Relaxed structures from a DFT study of interstitial As in GaAs (F-43m)

They can include metastable forms, forms that only their symmetry keeps from distorting, and reference structures, such as a clean host or a free molecule. Many lattices were held, and may come from another functional. Learned potentials proposed many of the starting structures, and made any amorphous part.

A supercell with the defect (109 As and 108 Ga atoms, net moment 1 μB), relaxed in HSE06:
217
Lattice="0 0 -17.0037 17.0042 0 0 0 -17.0043 0" pbc="T T T"
Ga 14.216 -14.204 -17.002
Ga 0.001 -11.338 -17
Ga 2.823 -8.495 -16.996
Ga 14.191 -8.494 -16.996
Ga 0.01 -5.658 -16.995
Ga 11.331 -5.664 -16.983
Ga 5.639 -5.64 -16.994
Ga 2.832 -2.825 -16.999
Ga 8.499 -2.831 -16.998
Ga 14.173 -2.824 -16.998
Ga 0.011 -0.011 -17.001
Ga 11.468 -11.392 -16.888
Ga 8.33 -8.355 -16.852
As 1.418 -15.591 -15.585
As 7.087 -15.581 -15.592
As 12.759 -15.586 -15.588
As 4.236 -12.759 -15.582
As 15.603 -12.761 -15.577
As 9.901 -12.744 -15.592
As 1.414 -9.918 -15.581
As 7.024 -9.931 -15.554
As 4.24 -7.077 -15.579
As 15.599 -7.075 -15.576
As 1.422 -4.242 -15.578
As 7.075 -4.237 -15.576
As 12.758 -4.242 -15.58
As 4.25 -1.41 -15.585
As 9.92 -1.413 -15.587
As 15.588 -1.412 -15.581
As 12.846 -9.916 -15.498
As 9.878 -6.978 -15.482
Ga 2.834 -17.002 -14.169
Ga 8.503 -17 -14.171
Ga 14.172 -17 -14.165
Ga 0.009 -14.174 -14.167
Ga 5.669 -14.169 -14.172
Ga 11.342 -14.162 -14.177
Ga 2.828 -11.335 -14.164
Ga 8.5 -11.32 -14.162
Ga 0.01 -8.494 -14.159
Ga 11.331 -8.481 -14.167
Ga 2.834 -5.658 -14.159
Ga 14.174 -5.662 -14.163
Ga -0.001 -2.829 -14.165
Ga 5.662 -2.822 -14.166
Ga 11.341 -2.822 -14.166
Ga 14.241 -11.34 -14.109
Ga 5.639 -8.492 -14.142
Ga 8.486 -5.583 -14.084
As 4.251 -15.586 -12.758
As 9.924 -15.581 -12.759
As 15.591 -15.585 -12.753
As 12.761 -12.752 -12.75
As 7.085 -12.749 -12.756
As 9.921 -9.909 -12.751
As 1.418 -1.415 -12.751
As 7.085 -1.412 -12.753
As 12.759 -1.41 -12.75
As 1.416 -12.755 -12.749
As 4.237 -9.918 -12.738
As 15.627 -9.908 -12.711
As 1.422 -7.076 -12.743
As 7.075 -7.074 -12.739
As 12.758 -7.077 -12.744
As 4.254 -4.245 -12.747
As 9.932 -4.205 -12.707
As 15.59 -4.246 -12.748
Ga 11.339 -17 -11.34
Ga 2.831 -14.175 -11.342
Ga 8.502 -14.171 -11.34
Ga 14.172 -14.174 -11.336
Ga 0.019 -11.34 -11.315
Ga 5.666 -11.336 -11.335
Ga 11.338 -11.335 -11.338
Ga 2.833 -8.498 -11.327
Ga 8.499 -8.496 -11.333
Ga 14.174 -8.497 -11.326
Ga 0 -5.664 -11.331
Ga 5.662 -5.665 -11.324
Ga 11.341 -5.664 -11.324
Ga 2.833 -2.832 -11.334
Ga 8.497 -2.817 -11.318
Ga 14.171 -2.831 -11.333
Ga -0.001 0 -11.336
Ga 5.664 -0.001 -11.341
As 1.416 -15.589 -9.922
As 7.082 -15.593 -9.93
As 12.758 -15.589 -9.922
As 4.242 -12.756 -9.931
As 9.919 -12.754 -9.923
As 15.588 -12.756 -9.92
As 1.427 -9.917 -9.917
As 7.084 -9.92 -9.92
As 12.753 -9.919 -9.918
As 4.25 -7.083 -9.912
As 9.92 -7.085 -9.915
As 15.589 -7.079 -9.914
As 7.086 -4.251 -9.913
As 1.418 -4.249 -9.917
As 12.759 -4.248 -9.913
As 4.251 -1.418 -9.92
As 9.929 -1.424 -9.927
As 15.588 -1.417 -9.919
Ga 5.653 -14.18 -8.524
Ga 11.339 -14.173 -8.511
Ga 17.001 -14.175 -8.505
Ga 2.826 -11.344 -8.511
Ga 8.496 -11.345 -8.506
Ga 14.171 -11.34 -8.505
Ga 0.012 -8.5 -8.513
Ga 5.67 -8.502 -8.501
Ga 11.338 -8.503 -8.496
Ga 2.834 -5.668 -8.5
Ga 8.503 -5.67 -8.496
Ga 14.172 -5.664 -8.497
Ga 0 -2.834 -8.502
Ga 5.664 -2.84 -8.502
Ga 11.339 -2.838 -8.498
Ga 2.83 -0.005 -8.507
Ga 8.494 -0.035 -8.536
Ga 14.171 -0.002 -8.503
As 9.93 -15.652 -7.151
As 4.247 -15.596 -7.095
As 15.586 -15.589 -7.087
As 1.414 -12.76 -7.092
As 7.064 -12.77 -7.112
As 12.753 -12.755 -7.089
As 4.229 -9.919 -7.109
As 9.918 -9.931 -7.087
As 15.612 -9.925 -7.111
As 1.419 -7.083 -7.089
As 7.089 -7.09 -7.077
As 12.76 -7.086 -7.084
As 4.251 -4.256 -7.084
As 9.924 -4.257 -7.079
As 15.591 -4.251 -7.084
As 1.416 -1.42 -7.087
As 7.082 -1.428 -7.09
As 12.758 -1.42 -7.087
Ga 8.461 -14.292 -5.789
Ga 2.826 -14.183 -5.68
Ga 14.169 -14.174 -5.671
Ga 5.623 -11.353 -5.71
Ga 11.313 -11.362 -5.663
Ga 0.001 -11.342 -5.673
Ga 2.828 -8.505 -5.673
Ga 8.503 -8.526 -5.668
Ga 14.218 -8.501 -5.702
Ga 0.01 -5.665 -5.672
Ga 5.669 -5.671 -5.666
Ga 11.342 -5.675 -5.659
Ga 2.832 -2.84 -5.672
Ga 8.502 -2.839 -5.668
Ga 14.172 -2.835 -5.672
Ga 5.653 -0.022 -5.677
Ga 11.339 -0.01 -5.671
Ga 17.001 -0.004 -5.673
As 9.851 -12.901 -4.4
As 1.414 -15.594 -4.258
As 7.064 -15.614 -4.268
As 12.753 -15.592 -4.255
As 4.235 -12.764 -4.262
As 15.586 -12.756 -4.254
As 1.412 -9.92 -4.255
As 7.007 -9.915 -4.303
As 12.799 -9.91 -4.3
As 4.238 -7.081 -4.256
As 15.604 -7.074 -4.26
As 1.418 -4.246 -4.253
As 4.243 -1.428 -4.255
As 9.919 -1.421 -4.252
As 15.588 -1.419 -4.255
As 9.902 -7.09 -4.241
As 7.085 -4.254 -4.247
As 12.761 -4.249 -4.25
Ga 8.269 -11.537 -3.026
Ga 5.622 -14.214 -2.851
Ga 11.313 -14.166 -2.861
Ga 11.472 -8.384 -2.888
Ga 0.001 -14.176 -2.84
Ga 2.821 -11.345 -2.842
Ga 14.174 -11.334 -2.832
Ga 0.001 -8.497 -2.836
Ga 5.633 -8.506 -2.834
Ga 2.829 -5.663 -2.833
Ga 8.501 -5.661 -2.817
Ga 14.244 -5.606 -2.837
Ga 0.02 -2.813 -2.837
Ga 5.666 -2.834 -2.834
Ga 11.339 -2.836 -2.833
Ga 2.826 -0.01 -2.841
Ga 8.496 -0.005 -2.842
Ga 14.171 -0.005 -2.838
As 10.4 -10.826 -2.324
As 4.229 -15.611 -1.417
As 9.918 -15.589 -1.43
As 15.611 -15.613 -1.424
As 1.412 -12.757 -1.418
As 7.002 -12.809 -1.409
As 12.799 -12.802 -1.409
As 4.224 -9.919 -1.418
As 15.593 -9.917 -1.417
As 1.415 -7.079 -1.416
As 7.026 -7.052 -1.427
As 12.848 -6.994 -1.414
As 4.236 -4.235 -1.417
As 9.921 -4.248 -1.408
As 15.629 -4.208 -1.405
As 1.427 -1.414 -1.416
As 7.083 -1.418 -1.418
As 12.753 -1.415 -1.417
As 10.432 -9.14 -0.641
Ga 11.337 -16.999 -0.001
Ga 2.827 -14.176 -0.003
Ga 8.503 -14.173 -0.022
Ga 5.629 -11.337 -0.003
Ga 5.669 0 0
